Tetragonal Hf2GeSi2 from first principles

Hf2GeSi2 was modelled from Hf2TaSi2 (P4/mbm; itself a constructed crystal) by replacing Ta by Ge.

How was it computed?
The geometry is from r2SCAN (VASP, 500 eV cutoff) under symmetry constraints. Values from PBEsol (VASP) and the machine-learned potential PET-OMat-S follow a separate relaxation.

Computing times, on virtual CPUs of a shared AMD EPYC server
Method | k-points | One run
r2SCAN (VASP) | 5×5×9 | not given
r2SCAN (GPAW) | 5×5×9 | 2.3 min on 6 CPUs
PBEsol (VASP) | 5×5×9 | not given
LAK (VASP) | 5×5×9 | not given
OFR2 (VASP) | 5×5×9 | not given
PET-OMat-S | n/a | under 1 s on 1 CPU
One run is the wall time to compute the 10-atom cell from scratch, at fixed geometry with those k-points, plus any analysis of its bands, orbitals and charges, which differs between methods.

A machine-learned potential finds that this structure, once disturbed, distorts and gains at least 172 meV per atom. The density of states is a broadened average over interpolated bands, and can be 20% or more from the value at the Fermi level itself.

What does the calculation predict?
Property | Method and value
Formation energy (eV/atom) | r2SCAN gives −0.350, PBEsol gives −0.456, PET-OMat-S gives −0.359
Volume per atom (Å³) | r2SCAN gives 17.09, PBEsol gives 16.89, PET-OMat-S gives 17.59
Density of states at E_F (states/eV per atom) | r2SCAN gives 0.64, PBEsol gives 0.68

It has no band gap in r2SCAN, and the states at the Fermi level are mainly Hf d.

What is known of its stability?
At 0 K, PET-OMat-S finds it unstable, with imaginary vibration at the zone centre (down to 77i cm⁻¹).

Where are the atoms?
data_Hf2GeSi2
_symmetry_space_group_name_H-M 'P4/mbm'
_symmetry_Int_Tables_number 127
_cell_length_a 6.764
_cell_length_b 6.764
_cell_length_c 3.735
_cell_angle_alpha 90
_cell_angle_beta 90
_cell_angle_gamma 90
loop_
_atom_site_label
_atom_site_fract_x
_atom_site_fract_y
_atom_site_fract_z
Si1 0.1221 0.3779 0.5
Hf1 0.3203 0.1797 0
Ge1 0 0 0.5